Relaxed crystal structures

ErSF (P63mc), relaxed in PBE:
{"group": "P6_3mc", "cell": {"a": 3.978, "c": 16.806}, "sites": [["Er", "2a", 0, 0, 0], ["Er", "2b", "1/3", "2/3", 0.2502], ["S", "2b", "1/3", "2/3", 0.0869], ["S", "2b", "1/3", "2/3", 0.414], ["F", "2a", 0, 0, 0.2719], ["F", "2b", "2/3", "1/3", 0.2294]]}

LuSF (P63mc), relaxed in PBE:
{"group": "P6_3mc", "cell": {"a": 3.954, "c": 16.622}, "sites": [["Lu", "2a", 0, 0, 0], ["Lu", "2b", "1/3", "2/3", 0.2502], ["S", "2b", "1/3", "2/3", 0.0867], ["S", "2b", "1/3", "2/3", 0.4142], ["F", "2a", 0, 0, 0.2726], ["F", "2b", "2/3", "1/3", 0.2285]]}

SmLuS2F2 (P63mc), relaxed in PBE:
{"group": "P6_3mc", "cell": {"a": 4.042, "c": 16.985}, "sites": [["Lu", "2a", 0, 0, 0], ["Sm", "2b", "1/3", "2/3", 0.2502], ["S", "2b", "1/3", "2/3", 0.0829], ["S", "2b", "1/3", "2/3", 0.4182], ["F", "2a", 0, 0, 0.2761], ["F", "2b", "2/3", "1/3", 0.2253]]}

ErSF (Pnma), relaxed in PBE:
{"group": "Pnma", "cell": {"a": 9.493, "b": 4.021, "c": 6.11}, "sites": [["Er", "4c", 0.0846, 0.25, 0.2412], ["S", "4c", 0.3379, 0.25, 0.0367], ["F", "4c", 0.9582, 0.25, 0.9126]]}

CaSm2S2F4 (I4/mmm), relaxed in PBE:
{"group": "I4/mmm", "cell": {"a": 3.891, "c": 19.381}, "sites": [["Ca", "2a", 0, 0, 0], ["Sm", "4e", 0, 0, 0.3468], ["S", "4e", 0, 0, 0.198], ["F", "8g", 0, 0.5, 0.0703]]}

LuSF (Cmcm), relaxed in PBE:
{"group": "Cmcm", "cell": {"a": 5.246, "b": 11.362, "c": 3.993}, "sites": [["Lu", "4c", 0, 0.1488, 0.25], ["S", "4c", 0, 0.679, 0.25], ["F", "4c", 0, 0.9423, 0.25]]}
